Relaxed structures: Fm-3m Cu(110) on P42/nmc ZrO2(101)

5 cells of Cu(110) on 2 of ZrO2(101), with [001] along [010]; the film is strained by +0.7% and +0.2% in the plane and −0.2% along its normal. The learned potential PET-MAD placed the film on the substrate, for up to three pairs of terminations. DFT then relaxed up to 6 Å on each side of the interface, with the rest of the substrate held and the rest of the film rigid, and the same atoms of each slab alone.

The interface (Cu50O56Zr28), relaxed in r2SCAN+rVV10:
134
Lattice="3.5958 0 0 0 12.6463 0 0 0 46.08" pbc="T T F"
O 1.778 5.756 6.918
O 1.778 12.079 6.918
O 0.002 2.259 7.133
O 0.002 8.582 7.133
Zr 1.793 1.315 7.747
Zr 1.793 7.638 7.747
Zr 0.019 4.576 7.864
Zr 0.019 10.899 7.864
O 1.805 3.701 8.436
O 1.805 10.024 8.436
O 3.587 0.112 8.695
O 3.587 6.435 8.695
O 1.793 1.536 9.831
O 1.793 7.86 9.831
O 0.005 4.298 10.099
O 0.005 10.621 10.099
Zr 0.002 0.289 10.746
Zr 1.799 3.415 10.692
Zr 0.002 6.612 10.746
Zr 1.799 9.738 10.692
O 1.799 5.743 11.318
O 1.799 12.066 11.318
O 3.595 2.171 11.598
O 3.595 8.494 11.598
O 1.798 3.611 12.781
O 1.798 9.934 12.781
O 0 0.022 13.076
O 0 6.346 13.076
Zr 0 2.328 13.668
Zr 1.798 5.489 13.668
Zr 0 8.651 13.668
Zr 1.798 11.812 13.668
O 1.798 1.471 14.26
O 1.798 7.795 14.26
O 0 4.206 14.555
O 0 10.53 14.555
O 1.798 5.655 15.739
O 1.798 11.978 15.739
O 0 2.067 16.034
O 0 8.39 16.034
Zr 1.798 1.211 16.626
Zr 0 4.372 16.626
Zr 1.798 7.534 16.626
Zr 0 10.696 16.626
O 1.798 3.516 17.218
O 1.798 9.839 17.218
O 0 6.251 17.513
O 0 12.574 17.513
O 1.798 1.377 18.697
O 1.798 7.7 18.697
O 0 4.112 18.992
O 0 10.435 18.992
Zr 0 0.094 19.584
Zr 1.798 3.256 19.584
Zr 0 6.417 19.584
Zr 1.798 9.579 19.584
O 1.798 5.561 20.176
O 1.798 11.884 20.176
O 0 1.973 20.471
O 0 8.296 20.471
O 1.788 3.411 21.65
O 1.781 9.755 21.653
O 0.003 6.145 21.943
O 0.007 12.497 21.947
Zr 0.034 2.109 22.548
Zr 1.802 5.287 22.517
Zr 0.018 8.468 22.538
Zr 1.802 11.64 22.549
O 1.815 7.608 23.122
O 1.832 1.281 23.161
O 3.574 3.986 23.437
O 3.557 10.362 23.402
O 1.735 5.483 24.565
O 1.705 11.785 24.619
O 0.027 8.207 24.83
O 0.064 1.826 24.996
Zr 0.091 4.238 25.477
Zr 1.842 7.354 25.455
Zr 0.058 10.479 25.454
Zr 1.909 0.987 25.606
O 1.877 3.409 26.144
O 1.844 9.556 26.094
O 3.501 6.123 26.332
O 3.413 12.235 26.437
Cu 2.456 9.044 28.045
Cu 2.411 3.844 28.129
Cu 2.596 6.437 28.098
Cu 2.59 11.63 28.158
Cu 2.492 1.419 28.307
Cu 0.745 7.744 29.248
Cu 0.713 5.176 29.327
Cu 0.72 10.287 29.3
Cu 0.751 0.17 29.416
Cu 0.669 2.666 29.379
Cu 2.507 6.479 30.545
Cu 2.538 9 30.52
Cu 2.509 3.954 30.581
Cu 2.52 11.517 30.593
Cu 2.516 1.413 30.704
Cu 0.71 5.225 31.844
Cu 0.716 7.743 31.808
Cu 0.731 10.255 31.836
Cu 0.709 0.138 31.888
Cu 0.722 2.691 31.875
Cu 2.513 1.419 33.132
Cu 2.515 3.961 33.084
Cu 2.514 6.485 33.069
Cu 2.518 8.998 33.058
Cu 2.517 11.519 33.091
Cu 0.718 0.155 34.351
Cu 0.718 2.684 34.351
Cu 0.718 5.213 34.351
Cu 0.718 7.742 34.351
Cu 0.718 10.272 34.351
Cu 2.516 1.419 35.584
Cu 2.516 3.949 35.584
Cu 2.516 6.478 35.584
Cu 2.516 9.007 35.584
Cu 2.516 11.536 35.584
Cu 0.718 0.156 36.814
Cu 0.718 2.685 36.814
Cu 0.718 5.214 36.814
Cu 0.718 7.744 36.814
Cu 0.718 10.273 36.814
Cu 2.515 1.417 38.11
Cu 2.515 3.946 38.11
Cu 2.515 6.476 38.11
Cu 2.515 9.005 38.11
Cu 2.515 11.534 38.11
Cu 0.716 0.151 39.234
Cu 0.716 2.68 39.234
Cu 0.716 5.209 39.234
Cu 0.716 7.738 39.234
Cu 0.716 10.268 39.234

The strained slab of Fm-3m Cu(110) alone (Cu50), relaxed in r2SCAN+rVV10:
50
Lattice="3.5958 0 0 0 12.6463 0 0 0 25.6" pbc="T T F"
Cu 2.528 1.462 7.253
Cu 2.529 3.991 7.253
Cu 2.529 6.52 7.253
Cu 2.529 9.049 7.254
Cu 2.529 11.579 7.253
Cu 0.731 0.197 8.372
Cu 0.731 2.727 8.372
Cu 0.731 5.256 8.371
Cu 0.731 7.785 8.372
Cu 0.731 10.315 8.372
Cu 2.529 1.463 9.682
Cu 2.529 3.992 9.682
Cu 2.529 6.522 9.682
Cu 2.529 9.051 9.683
Cu 2.529 11.58 9.682
Cu 0.731 0.199 10.915
Cu 0.731 2.728 10.915
Cu 0.731 5.257 10.915
Cu 0.731 7.787 10.915
Cu 0.731 10.316 10.915
Cu 2.529 1.464 12.166
Cu 2.529 3.994 12.166
Cu 2.529 6.523 12.166
Cu 2.529 9.052 12.166
Cu 2.529 11.581 12.166
Cu 0.731 0.199 13.421
Cu 0.731 2.729 13.421
Cu 0.731 5.258 13.421
Cu 0.731 7.787 13.421
Cu 0.731 10.316 13.421
Cu 2.529 1.464 14.654
Cu 2.529 3.993 14.654
Cu 2.529 6.523 14.654
Cu 2.529 9.052 14.654
Cu 2.529 11.581 14.654
Cu 0.731 0.201 15.883
Cu 0.731 2.73 15.883
Cu 0.731 5.259 15.883
Cu 0.731 7.788 15.883
Cu 0.731 10.318 15.883
Cu 2.527 1.462 17.179
Cu 2.527 3.991 17.179
Cu 2.527 6.52 17.179
Cu 2.527 9.05 17.179
Cu 2.527 11.579 17.179
Cu 0.729 0.195 18.304
Cu 0.729 2.725 18.304
Cu 0.729 5.254 18.304
Cu 0.729 7.783 18.304
Cu 0.729 10.312 18.304
